Relaxed point defects in NbTiNiCoSi2 (Pmc21)

Each is one defect in a periodic cell, named by the atoms that it adds and removes. Nearby atoms may have rearranged, and its site needn't be the most stable one. Unless it was free, the lattice is the bulk crystal's, which may come from another functional.

One Ti vacancy (Co8Nb8Ni8Si16Ti7, net moment 0.6 μB), relaxed in r2SCAN:
47
Lattice="0 6.9851 -6.1708 0 -6.9851 -6.1708 -7.2754 0 6.1708" pbc="T T T"
Si -1.799 -0.897 -7.869
Co -1.805 1.375 -7.037
Ti -1.796 -3 -6.298
Ti -1.842 3.985 -6.298
Nb -3.625 -0.467 -6.057
Nb -0.012 6.518 -6.057
Ni -3.639 2.217 -5.28
Ni -0.033 2.205 -5.264
Si -1.817 -6.083 -4.768
Si -5.457 0.91 -4.772
Si -1.82 0.902 -4.768
Si -3.693 -2.597 -4.57
Si -0.005 -2.561 -4.497
Si -3.633 4.424 -4.497
Co -5.457 -1.344 -3.965
Co -1.849 -1.349 -3.956
Co -1.789 5.636 -3.956
Ti -5.457 -3.967 -3.219
Ti -1.818 -3.962 -3.198
Ti -5.457 3.034 -3.208
Ti -1.82 3.023 -3.198
Nb -3.663 -6.513 -2.961
Nb -7.273 0.524 -2.938
Nb -3.64 0.524 -2.938
Ni -7.27 -2.209 -2.225
Ni -3.643 -2.209 -2.225
Ni -0.041 -2.193 -2.224
Ni -3.596 4.793 -2.224
Si -5.457 -0.912 -1.705
Si -1.838 -0.897 -1.699
Si -5.457 5.969 -1.647
Si -7.269 -4.418 -1.415
Si -3.644 -4.418 -1.415
Si -7.21 2.656 -1.335
Si -3.704 2.656 -1.335
Co -5.457 -5.649 -0.859
Co -5.457 1.32 -0.894
Co -1.833 1.375 -0.866
Ti -5.457 -3.009 -0.131
Nb -7.268 -0.485 0.124
Nb -3.645 -0.485 0.124
Ni -7.274 -4.768 0.891
Ni -3.605 2.205 0.907
Si -5.457 0.93 1.372
Si -7.22 4.388 1.601
Co -5.457 -1.343 2.237
Nb -7.251 0.472 3.21

One Nb vacancy (Co8Nb7Ni8Si16Ti8), relaxed in r2SCAN:
47
Lattice="0 6.9851 -6.1708 0 -6.9851 -6.1708 -7.2754 0 6.1708" pbc="T T T"
Nb 0 0.488 -9.135
Ni 0 -2.201 -8.35
Si -1.757 -0.881 -7.764
Si 0 -4.4 -7.591
Si 0 2.541 -7.561
Co -1.844 1.33 -7.043
Ti -1.896 -3.04 -6.293
Ti -1.809 3.955 -6.297
Nb -3.668 -0.515 -6.051
Nb 0 6.484 -6.042
Ni 0 -4.726 -5.3
Ni -3.606 2.173 -5.284
Ni 0 2.187 -5.269
Si -1.743 0.777 -4.854
Si -1.81 -6.069 -4.785
Si -5.465 0.916 -4.785
Si -3.676 -2.595 -4.484
Si 0 -2.436 -4.527
Si -3.599 4.391 -4.484
Si 0 4.394 -4.489
Co -5.471 -1.354 -3.917
Co -1.853 -1.387 -3.936
Co -1.805 5.631 -3.917
Ti -5.466 -4.039 -3.25
Ti -1.81 2.947 -3.25
Ti -1.787 -3.967 -3.217
Ti -5.489 3.018 -3.217
Nb -3.629 -6.538 -2.984
Nb -3.647 0.447 -2.984
Nb 0 0.451 -2.961
Ni -3.67 -2.232 -2.196
Ni 0 -2.232 -2.217
Ni -3.605 4.753 -2.196
Si -1.826 -0.936 -1.694
Si -5.449 6.05 -1.694
Si -5.519 -0.881 -1.593
Si -3.626 -4.444 -1.433
Si -3.649 2.541 -1.433
Co -5.464 -5.635 -0.872
Co -5.431 1.33 -0.872
Co -1.811 1.35 -0.872
Ti -5.379 -3.04 -0.122
Ti -5.466 3.955 -0.126
Nb -3.608 -0.515 0.119
Ni -3.67 2.173 0.887
Si -5.532 0.777 1.317
Co -5.422 -1.387 2.235

One Co vacancy (Co7Nb8Ni8Si16Ti8), relaxed in r2SCAN:
47
Lattice="0 6.9851 -6.1708 0 -6.9851 -6.1708 -7.2754 0 6.1708" pbc="T T T"
Nb -0.021 0.453 -9.148
Ni -0.015 -2.218 -8.378
Si -1.831 -0.915 -7.856
Si -0.017 -4.425 -7.59
Co -1.776 1.345 -7.027
Ti -1.852 -3.029 -6.312
Ti -1.786 3.956 -6.312
Nb -3.644 -0.485 -6.049
Ni 0.001 -4.771 -5.298
Ni -3.638 2.214 -5.298
Ni -0.03 2.231 -5.252
Si -1.814 -6.072 -4.773
Si -5.457 0.916 -4.759
Si -1.824 0.913 -4.773
Si -3.623 -2.565 -4.493
Si -3.643 4.429 -4.527
Si -0.015 4.42 -4.493
Co -5.457 -1.364 -3.953
Co -1.809 -1.344 -3.952
Co -1.828 5.642 -3.952
Ti -5.457 -3.974 -3.22
Ti -1.775 -3.958 -3.188
Ti -5.457 3.033 -3.204
Ti -1.862 3.027 -3.188
Nb -3.648 -6.498 -2.972
Nb -3.617 0.453 -2.977
Ni -3.623 -2.218 -2.207
Ni -3.64 4.768 -2.216
Si -5.457 -0.91 -1.711
Si -1.807 -0.915 -1.686
Si -5.457 6.081 -1.691
Si -3.621 -4.425 -1.419
Si -7.158 2.5 -1.371
Si -3.755 2.5 -1.371
Co -5.457 -5.632 -0.857
Co -1.862 1.345 -0.856
Ti -5.457 -3.018 -0.149
Ti -5.457 4.006 -0.12
Nb -7.239 -0.461 0.11
Nb -3.674 -0.461 0.11
Nb -7.269 6.5 0.122
Ni -3.607 2.231 0.919
Si -5.457 0.964 1.326
Si -7.271 -2.557 1.644
Co -5.457 -1.341 2.236
Nb -7.265 0.488 3.199
Ni -7.273 -2.217 3.955

One Ni vacancy (Co8Nb8Ni7Si16Ti8), relaxed in r2SCAN:
47
Lattice="0 6.9851 -6.1708 0 -6.9851 -6.1708 -7.2754 0 6.1708" pbc="T T T"
Nb 0 0.478 -9.143
Ni 0 -2.223 -8.368
Si -1.815 -0.918 -7.838
Si 0 2.561 -7.597
Si 0 -4.467 -7.505
Co -1.814 1.342 -7.021
Ti -1.812 -3.041 -6.291
Ti -1.81 3.976 -6.299
Nb -3.669 -0.473 -6.038
Nb 0 -0.492 -6.024
Nb 0 6.501 -6.036
Ni -3.667 2.214 -5.294
Ni 0 2.208 -5.291
Si -1.727 -6.001 -4.814
Si -1.831 0.911 -4.771
Si -5.548 0.984 -4.814
Si -3.647 -2.566 -4.504
Si 0 -2.586 -4.493
Si -3.628 4.419 -4.504
Si 0 4.417 -4.495
Co -1.825 -1.352 -3.939
Co -5.459 -1.346 -3.935
Co -1.817 5.64 -3.935
Ti -5.473 -3.978 -3.2
Ti -1.833 -3.938 -3.188
Ti -5.443 3.047 -3.188
Ti -1.802 3.007 -3.2
Nb -3.604 -6.515 -2.979
Nb -3.671 0.47 -2.979
Nb 0 0.488 -2.954
Ni -3.647 -2.213 -2.203
Ni 0 -2.202 -2.199
Ni -3.628 4.772 -2.203
Si -5.46 -0.918 -1.667
Si -1.828 -0.907 -1.696
Si -5.447 6.078 -1.696
Si -3.622 -4.419 -1.425
Si -3.654 2.566 -1.425
Co -5.417 -5.645 -0.895
Co -5.461 1.342 -0.851
Co -1.859 1.34 -0.895
Ti -5.464 -3.041 -0.121
Ti -5.465 3.976 -0.129
Nb -3.607 -0.473 0.133
Ni -3.608 2.214 0.877
Si -5.445 0.911 1.4
Co -5.45 -1.352 2.232

One Si vacancy (Co8Nb8Ni8Si15Ti8), relaxed in r2SCAN:
47
Lattice="0 6.9851 -6.1708 0 -6.9851 -6.1708 -7.2754 0 6.1708" pbc="T T T"
Nb 0 0.569 -9.023
Ni 0 -2.197 -8.38
Si -1.813 -0.925 -7.875
Si 0 -4.413 -7.579
Co -1.622 1.38 -7.103
Ti -1.659 3.899 -6.366
Ti -1.836 -3.011 -6.301
Nb -3.615 -0.452 -6.068
Nb 0 -0.498 -6.019
Nb 0 6.477 -6.046
Ni 0 -4.782 -5.265
Ni -3.648 2.223 -5.266
Ni 0 2.213 -5.274
Si -1.809 -6.075 -4.757
Si -5.466 0.91 -4.757
Si -1.813 0.926 -4.786
Si -3.675 -2.553 -4.552
Si -3.6 4.432 -4.552
Si 0 -2.596 -4.494
Si 0 4.393 -4.479
Co -5.474 -1.341 -3.953
Co -1.827 -1.345 -3.954
Co -1.801 5.644 -3.953
Ti -5.424 -3.973 -3.19
Ti -1.841 -3.928 -3.192
Ti -1.851 3.012 -3.19
Ti -5.434 3.057 -3.192
Nb -3.643 -6.506 -2.97
Nb -3.632 0.479 -2.97
Nb 0 0.495 -2.961
Ni -3.629 -2.22 -2.229
Ni 0 -2.185 -2.247
Ni -3.646 4.765 -2.229
Si -5.462 -0.925 -1.704
Si -1.817 -0.918 -1.693
Si -5.459 6.067 -1.693
Si -3.582 -4.451 -1.378
Si -3.694 2.534 -1.378
Co -5.653 1.38 -0.933
Co -5.444 -5.631 -0.846
Co -1.832 1.354 -0.846
Ti -5.616 3.899 -0.195
Ti -5.439 -3.011 -0.13
Nb -3.661 -0.452 0.103
Ni -3.627 2.223 0.905
Si -5.462 0.926 1.385
Co -5.448 -1.345 2.216
